Relaxed structures from a DFT study of Si on In's site in In3AlAs4 (P-43m)

They can include metastable forms and reference structures, such as a clean host or a free molecule. Learned potentials proposed many of the starting structures, and made any amorphous part.

A periodic cell (Al6As24In17Si, charge +1), relaxed in r2SCAN+rVV10:
48
Lattice="-5.9727 -5.9727 5.9727 -5.9727 5.9727 5.9727 -5.9727 0 -11.9455" pbc="T T T"
As -7.309 1.58 -7.55
As -10.558 4.587 -7.345
In -8.989 -2.956 -5.971
Al -5.935 0.055 -6.044
In -8.953 3.019 -6
Al -11.916 -0.064 -5.934
As -7.378 -1.392 -4.619
As -10.502 1.431 -4.569
As -4.56 1.446 -4.542
As -10.624 -4.399 -4.416
As -13.29 -1.576 -4.411
Si -11.957 -2.984 -2.997
In -14.927 -0.045 -2.957
In -8.98 -0.046 -3.037
In -2.999 -0.003 -2.997
In -11.953 2.977 -2.992
In -6.005 2.982 -2.969
As -10.625 -1.573 -1.582
As -4.551 -1.45 -1.456
As -7.446 1.381 -1.45
As -13.407 1.429 -1.422
As -10.511 4.529 -1.443
Al -11.99 -0.062 -0.055
In -8.98 -3.029 -0.048
Al -5.993 -0.023 -0.019
In -8.96 2.964 -0.004
Al -0.063 0.056 0.054
As -7.432 -1.458 1.39
As -13.415 -1.411 1.448
As -10.518 1.357 1.369
As -4.605 1.436 1.445
As -7.415 4.519 1.441
In -2.975 0.045 2.938
In -11.927 2.978 2.906
In -5.965 -2.998 2.951
In -14.958 0.046 3.015
In -8.965 -0.032 2.976
In -6.011 2.983 3.057
As -7.413 -4.528 4.527
As -4.526 -1.412 4.5
As -13.338 1.436 4.518
As -10.506 -1.454 4.562
As -7.416 1.354 4.589
In -8.969 -3.032 6.003
Al -11.948 -0.026 5.976
In -8.978 2.961 5.956
As -10.492 1.381 7.404
As -7.424 4.523 7.399

A periodic cell (Al6As24In17Si, charge -1), relaxed in r2SCAN+rVV10:
48
Lattice="-5.9727 -5.9727 5.9727 -5.9727 5.9727 5.9727 -5.9727 0 -11.9455" pbc="T T T"
In -8.92 0.031 -8.927
As -7.281 1.541 -7.469
Al -5.933 0.047 -5.975
In -8.906 3.032 -5.991
Al -11.952 -5.921 -5.925
In -8.953 -2.942 -5.947
Al -11.89 -0.014 -5.937
As -10.436 1.435 -4.559
As -10.538 -4.475 -4.472
As -7.41 -1.352 -4.538
As -4.509 1.465 -4.535
As -13.375 4.531 -4.535
As -13.249 -1.489 -4.436
Si -12.763 -3.812 -3.813
In -5.988 -2.969 -3.017
In -2.987 0.008 -2.977
In -11.937 2.956 -3.014
In -5.996 2.982 -2.986
In -9.053 -0.073 -2.873
In -14.893 -0.039 -2.933
As -10.74 -1.576 -1.583
As -4.546 -1.434 -1.426
As -13.368 1.444 -1.39
As -7.417 1.414 -1.425
As -10.521 4.531 -1.422
In -9.055 -2.86 -0.069
Al -11.862 -0.032 -0.037
Al -5.973 0.012 0.012
In -8.94 2.995 0.012
As -7.41 -1.424 1.418
As -10.496 1.438 1.436
As -4.534 1.434 1.433
As -7.389 4.556 1.444
As -13.369 -1.369 1.456
In -5.971 -3.004 2.956
In -14.929 0.034 3.05
In -8.954 -0.002 3
In -5.966 2.967 2.997
As -7.397 -4.527 4.528
As -10.529 -1.427 4.549
As -4.546 -1.439 4.523
As -7.387 1.401 4.577
As -13.381 1.493 4.583
As -4.568 4.547 4.567
In -8.923 -2.951 6.003
Al -11.94 0.022 5.973
In -8.951 2.979 5.976
As -10.469 1.397 7.422

A periodic cell (Al6As24In17Si, atomic moments summing to 0.5 μB), relaxed in r2SCAN+rVV10:
48
Lattice="-5.9727 -5.9727 5.9727 -5.9727 5.9727 5.9727 -5.9727 0 -11.9455" pbc="T T T"
As -7.315 1.544 -7.538
As -10.554 4.578 -7.362
In -9 -2.981 -5.957
Al -5.952 0.054 -6.039
In -8.944 3.011 -6.016
Al -11.939 -0.067 -5.934
As -7.398 -1.39 -4.614
As -10.51 1.432 -4.577
As -4.553 1.435 -4.545
As -10.625 -4.453 -4.437
As -13.302 -1.56 -4.424
Si -11.942 -2.991 -2.993
In -14.924 -0.036 -2.965
In -9.002 -0.045 -3.025
In -2.992 -0.008 -2.991
In -11.954 2.979 -2.994
In -5.997 2.974 -2.971
As -10.626 -1.544 -1.532
As -7.446 1.38 -1.453
As -4.551 -1.445 -1.439
As -13.397 1.427 -1.415
As -10.513 4.535 -1.444
In -8.986 -3.006 -0.038
Al -11.974 -0.056 -0.037
Al -5.994 -0.018 -0.019
In -8.964 2.965 -0.007
As -13.401 -1.428 1.439
As -7.432 -1.442 1.399
As -10.528 1.376 1.381
As -4.587 1.427 1.421
As -7.412 4.517 1.435
In -2.977 0.037 2.943
In -11.933 2.996 2.916
In -5.964 -2.985 2.95
In -14.951 0.03 2.994
In -8.974 -0.017 2.977
In -5.99 2.967 3.036
As -7.403 -4.53 4.526
As -4.527 -1.417 4.517
As -13.356 1.441 4.522
As -10.514 -1.446 4.559
As -7.413 1.361 4.585
Al -6.01 -5.925 6.009
In -8.954 -3.011 5.994
Al -11.958 -0.016 5.969
In -8.973 2.963 5.963
As -10.501 1.387 7.403
As -7.418 4.531 7.395

A periodic cell (Al12As48In35Si, charge +1), relaxed in r2SCAN+rVV10:
96
Lattice="5.9727 11.9455 5.9727 5.9727 5.9727 -11.9455 -5.9727 11.9455 -5.9727" pbc="T T T"
As 1.333 19.487 -16.354
In 2.98 17.952 -14.898
As 1.442 16.478 -13.378
As 4.524 25.292 -13.373
As 4.57 13.336 -13.341
In -2.967 14.942 -11.955
Al 0.053 17.961 -11.987
In 2.987 20.878 -11.968
Al 5.941 6.02 -11.899
In 3.008 8.936 -11.924
Al 0.013 11.942 -11.94
In 3.01 14.926 -11.938
As -1.401 16.53 -10.563
As 1.457 13.355 -10.506
As 4.559 16.499 -10.52
As 1.44 19.356 -10.51
As 4.533 22.458 -10.536
As 4.654 10.393 -10.388
In 3.015 6.01 -8.994
Si 5.982 8.969 -8.959
In -2.996 11.954 -8.951
In 0.006 14.947 -8.963
In 5.986 14.948 -8.959
In 3.003 17.923 -8.956
In 5.984 20.911 -8.96
In 2.992 23.89 -8.964
In 5.98 26.867 -8.959
In 3.009 11.927 -8.926
In 0.014 20.913 -8.949
As 4.659 7.542 -7.537
As 7.314 10.386 -7.534
As 1.405 10.531 -7.397
As -1.456 13.397 -7.382
As 4.555 13.388 -7.406
As 1.438 16.501 -7.4
As 7.412 16.501 -7.399
As 4.55 19.361 -7.4
As 1.439 22.471 -7.397
As 7.435 22.463 -7.381
As 4.555 25.313 -7.402
Al 0.021 5.978 -5.993
In -2.989 8.967 -5.967
In 3.012 9.003 -6.003
Al 5.949 11.905 -6.019
Al -0.013 11.963 -5.959
In 2.993 14.942 -5.97
In 8.957 14.927 -5.982
Al 0.024 17.939 -5.967
Al 5.973 17.922 -5.981
In 2.992 20.914 -5.966
In -2.995 14.976 -5.944
As 1.462 7.415 -4.579
As 7.406 13.328 -4.593
As -1.45 10.537 -4.527
As 4.557 10.519 -4.539
As 1.439 13.377 -4.547
As -1.394 16.498 -4.543
As 4.556 16.497 -4.546
As 10.522 16.48 -4.542
As 1.434 19.372 -4.522
As 7.387 19.357 -4.544
As 4.543 22.478 -4.539
In 0.01 2.995 -3.002
In -2.968 5.974 -2.988
In 3.012 5.991 -3.001
In 0.013 8.954 -2.981
In 3.002 11.963 -2.984
In 0.031 14.94 -2.983
In 6.006 14.928 -3.021
In 2.997 17.927 -2.987
In -0.008 20.921 -2.953
In 5.959 20.914 -2.986
As 7.442 16.512 -1.455
As 1.445 4.552 -1.446
As 4.56 7.407 -1.426
As 1.446 10.521 -1.432
As -1.394 13.379 -1.428
As 4.574 13.391 -1.438
As 1.446 16.498 -1.425
As 4.546 19.357 -1.424
As 1.417 22.507 -1.378
Al 0.051 5.936 0.039
In 3.009 8.971 -0.001
Al 0.026 11.946 0.005
Al 5.986 11.954 -0.001
In 3.009 14.94 -0.007
Al 0.004 17.91 -0.001
As 1.442 7.417 1.431
As 4.561 10.528 1.434
As 1.447 13.388 1.426
As 7.416 13.387 1.421
As 4.565 16.505 1.416
As 1.434 19.34 1.428
In 2.98 5.952 2.954
In 2.994 11.952 2.982
As 4.555 13.388 4.536

A periodic cell (Al6As24In17Si, charge +1), relaxed in HSE06:
48
Lattice="-5.9727 -5.9727 5.9727 -5.9727 5.9727 5.9727 -5.9727 0 -11.9455" pbc="T T T"
As -7.318 1.572 -7.551
As -10.555 4.578 -7.352
In -8.984 -2.959 -5.971
Al -5.937 0.053 -6.036
In -8.954 3.018 -5.995
Al -11.921 -0.052 -5.942
As -7.383 -1.398 -4.614
As -10.502 1.43 -4.566
As -4.553 1.447 -4.543
As -10.624 -4.398 -4.413
As -13.289 -1.571 -4.413
Si -11.958 -2.982 -2.991
In -14.93 -0.044 -2.956
In -8.977 -0.044 -3.038
In -2.997 -0.006 -2.996
In -11.953 2.982 -2.997
In -6.001 2.978 -2.97
As -10.623 -1.566 -1.577
As -4.549 -1.452 -1.456
As -13.405 1.431 -1.428
As -7.445 1.386 -1.45
As -10.514 4.531 -1.443
In -8.977 -3.03 -0.047
Al -11.991 -0.051 -0.047
Al -5.992 -0.024 -0.019
Al -0.057 0.054 0.047
In -8.962 2.964 -0.005
As -7.432 -1.459 1.392
As -13.409 -1.416 1.446
As -10.515 1.366 1.378
As -4.591 1.433 1.438
As -7.418 4.519 1.44
In -2.981 0.031 2.94
In -11.931 2.977 2.913
In -5.965 -2.996 2.953
In -14.959 0.034 3.01
In -8.968 -0.038 2.977
In -6.006 2.977 3.042
As -7.412 -4.527 4.526
As -4.528 -1.416 4.511
As -13.348 1.432 4.515
As -10.509 -1.455 4.563
As -7.423 1.366 4.58
In -8.965 -3.029 5.998
Al -11.949 -0.023 5.977
In -8.979 2.964 5.96
As -10.494 1.385 7.407
As -7.423 4.529 7.397

A periodic cell (Al6As24In17Si, net moment 1 μB), relaxed in HSE06:
48
Lattice="-5.9727 -5.9727 5.9727 -5.9727 5.9727 5.9727 -5.9727 0 -11.9455" pbc="T T T"
As -7.317 1.545 -7.539
In -8.997 -2.984 -5.961
Al -5.957 0.051 -6.032
In -8.941 3.006 -6.01
Al -11.94 -0.057 -5.939
As -7.402 -1.397 -4.604
As -10.509 1.432 -4.57
As -10.62 -4.465 -4.452
As -4.55 1.438 -4.546
As -13.305 -1.555 -4.43
Si -11.932 -2.989 -2.997
In -14.925 -0.039 -2.965
In -9.001 -0.046 -3.019
In -2.993 -0.01 -2.994
In -11.955 2.983 -2.996
In -5.996 2.973 -2.974
As -10.626 -1.528 -1.519
As -7.445 1.387 -1.454
As -4.547 -1.442 -1.437
As -13.396 1.428 -1.421
As -10.516 4.537 -1.442
In -8.988 -3.002 -0.04
Al -11.97 -0.039 -0.025
Al -5.995 -0.017 -0.018
In -8.967 2.964 -0.009
As -13.398 -1.428 1.437
As -7.431 -1.445 1.402
As -10.526 1.394 1.398
As -4.575 1.423 1.421
As -7.416 4.518 1.43
In -2.975 0.028 2.949
In -11.939 2.997 2.934
In -5.967 -2.988 2.956
In -14.955 0.02 2.99
In -8.975 -0.021 2.977
In -5.989 2.963 3.02
As -7.409 -4.53 4.528
As -4.53 -1.422 4.521
As -13.369 1.436 4.522
As -10.517 -1.448 4.556
As -7.416 1.369 4.573
As -4.575 4.559 4.572
Al -6.004 -5.937 5.996
In -8.955 -3.009 5.993
Al -11.956 -0.012 5.97
In -8.971 2.962 5.962
As -10.5 1.395 7.406
As -7.419 4.533 7.392

A periodic cell (Al6As24In17Si, charge -1), relaxed in HSE06:
48
Lattice="-5.9727 -5.9727 5.9727 -5.9727 5.9727 5.9727 -5.9727 0 -11.9455" pbc="T T T"
In -8.92 0.033 -8.925
As -7.283 1.539 -7.469
Al -5.942 0.041 -5.973
In -8.907 3.028 -5.991
Al -11.95 -5.922 -5.924
In -8.949 -2.946 -5.949
Al -11.894 -0.008 -5.933
As -10.534 -4.475 -4.473
As -7.423 -1.351 -4.526
As -10.433 1.43 -4.546
As -4.51 1.472 -4.548
As -13.375 4.535 -4.528
As -13.249 -1.491 -4.436
Si -12.752 -3.808 -3.806
In -5.992 -2.958 -3.001
In -2.993 0.012 -2.983
In -11.939 2.953 -3.008
In -9.064 -0.083 -2.855
In -14.884 -0.038 -2.934
As -10.772 -1.607 -1.614
As -7.424 -4.473 -1.389
As -4.541 -1.427 -1.416
As -13.356 1.433 -1.382
As -7.409 1.424 -1.44
As -10.522 4.531 -1.426
In -9.069 -2.841 -0.082
Al -11.831 -0.042 -0.047
Al -5.979 0.018 0.015
In -8.942 2.989 0.007
As -13.363 -1.363 1.437
As -7.404 -1.438 1.424
As -4.526 1.433 1.432
As -10.506 1.451 1.449
As -7.393 4.552 1.443
In -11.962 -2.977 2.977
In -5.964 -3.004 2.969
In -14.928 0.029 3.042
In -8.954 -0.005 2.993
In -5.962 2.967 2.995
As -7.402 -4.531 4.532
As -10.523 -1.426 4.547
As -4.542 -1.436 4.534
As -7.39 1.404 4.57
As -4.56 4.548 4.561
In -8.919 -2.952 6.005
Al -11.946 0.023 5.967
In -8.949 2.976 5.981
As -10.472 1.394 7.424

A periodic cell (Al6As24In17Si, charge +1), relaxed in DD-RSH-CAM:
48
Lattice="-5.9727 -5.9727 5.9727 -5.9727 5.9727 5.9727 -5.9727 0 -11.9455" pbc="T T T"
As -7.309 1.58 -7.55
As -10.558 4.587 -7.345
In -8.989 -2.956 -5.971
Al -5.935 0.055 -6.044
In -8.953 3.019 -6
Al -11.916 -0.064 -5.934
As -7.378 -1.392 -4.619
As -10.502 1.431 -4.569
As -4.56 1.446 -4.542
As -10.624 -4.399 -4.416
As -13.29 -1.576 -4.411
Si -11.957 -2.984 -2.997
In -14.927 -0.045 -2.957
In -8.98 -0.046 -3.037
In -2.999 -0.003 -2.997
In -11.953 2.977 -2.992
In -6.005 2.982 -2.969
As -10.625 -1.573 -1.582
As -4.551 -1.45 -1.456
As -7.446 1.381 -1.45
As -13.407 1.429 -1.422
As -10.511 4.529 -1.443
Al -11.99 -0.062 -0.055
In -8.98 -3.029 -0.048
Al -5.993 -0.023 -0.019
In -8.96 2.964 -0.004
Al -0.063 0.056 0.054
As -7.432 -1.458 1.39
As -13.415 -1.411 1.448
As -10.518 1.357 1.369
As -4.605 1.436 1.445
As -7.415 4.519 1.441
In -2.975 0.045 2.938
In -11.927 2.978 2.906
In -5.965 -2.998 2.951
In -14.958 0.046 3.015
In -8.965 -0.032 2.976
In -6.011 2.983 3.057
As -7.413 -4.528 4.527
As -4.526 -1.412 4.5
As -13.338 1.436 4.518
As -10.506 -1.454 4.562
As -7.416 1.354 4.589
In -8.969 -3.032 6.003
Al -11.948 -0.026 5.976
In -8.978 2.961 5.956
As -10.492 1.381 7.404
As -7.424 4.523 7.399

A periodic cell (Al6As24In17Si, net moment 1 μB), relaxed in DD-RSH-CAM:
48
Lattice="-5.9727 -5.9727 5.9727 -5.9727 5.9727 5.9727 -5.9727 0 -11.9455" pbc="T T T"
As -7.312 1.546 -7.54
In -8.999 -2.984 -5.958
Al -5.955 0.055 -6.035
In -8.94 3.006 -6.013
Al -11.938 -0.061 -5.936
As -7.398 -1.392 -4.61
As -10.51 1.431 -4.574
As -10.627 -4.463 -4.451
As -4.552 1.437 -4.548
As -13.297 -1.556 -4.428
Si -11.932 -2.989 -2.997
In -9.003 -0.05 -3.02
In -14.923 -0.043 -2.964
In -2.993 -0.011 -2.993
In -11.955 2.983 -2.996
In -5.997 2.973 -2.972
As -10.634 -1.529 -1.522
As -7.445 1.383 -1.452
As -4.551 -1.44 -1.435
As -13.394 1.427 -1.418
As -10.518 4.539 -1.439
In -8.99 -3.001 -0.044
Al -11.972 -0.043 -0.028
Al -5.996 -0.016 -0.018
In -8.966 2.964 -0.008
As -13.396 -1.427 1.437
As -7.43 -1.443 1.397
As -10.531 1.389 1.392
As -4.581 1.421 1.418
As -7.411 4.519 1.429
In -2.975 0.031 2.949
In -11.939 2.998 2.93
In -5.966 -2.988 2.954
In -14.956 0.023 2.989
In -8.975 -0.019 2.977
In -5.989 2.962 3.024
As -7.406 -4.531 4.529
As -4.532 -1.42 4.522
As -13.363 1.435 4.524
As -10.516 -1.445 4.561
As -7.411 1.363 4.58
As -4.58 4.564 4.578
Al -6.005 -5.933 5.998
In -8.953 -3.009 5.997
Al -11.955 -0.012 5.97
In -8.971 2.961 5.961
As -10.5 1.39 7.404
As -7.417 4.535 7.39

A periodic cell (Al6As24In17Si, charge -1), relaxed in DD-RSH-CAM:
48
Lattice="-5.9727 -5.9727 5.9727 -5.9727 5.9727 5.9727 -5.9727 0 -11.9455" pbc="T T T"
As -7.399 -1.433 -10.502
In -8.917 0.037 -8.919
As -7.269 1.546 -7.468
Al -5.941 0.044 -5.974
In -8.903 3.029 -5.993
Al -11.945 -5.92 -5.92
In -8.949 -2.945 -5.947
Al -11.891 -0.009 -5.929
As -4.51 1.472 -4.553
As -10.537 -4.471 -4.468
As -7.423 -1.343 -4.528
As -10.429 1.427 -4.548
As -13.236 -1.49 -4.429
Si -12.752 -3.806 -3.805
In -5.994 -2.957 -3.004
In -2.993 0.012 -2.981
In -11.939 2.95 -3.009
In -14.881 -0.04 -2.932
In -9.072 -0.092 -2.849
As -10.8 -1.626 -1.634
As -7.424 -4.471 -1.383
As -4.546 -1.425 -1.414
As -13.353 1.429 -1.376
As -7.409 1.419 -1.44
As -10.527 4.533 -1.424
In -9.077 -2.834 -0.09
Al -11.826 -0.049 -0.055
Al -5.98 0.019 0.016
In -8.943 2.989 0.006
As -13.36 -1.355 1.433
As -7.403 -1.438 1.419
As -10.511 1.446 1.443
As -4.526 1.43 1.429
As -7.39 4.555 1.441
In -11.963 -2.977 2.975
In -5.963 -3.006 2.968
In -14.928 0.03 3.044
In -8.954 -0.005 2.993
In -5.962 2.966 2.996
As -7.398 -4.533 4.538
As -4.545 -1.433 4.536
As -10.526 -1.425 4.55
As -7.387 1.399 4.575
As -4.564 4.55 4.565
In -8.916 -2.947 6.009
Al -11.946 0.024 5.967
In -8.949 2.977 5.982
As -10.472 1.388 7.422
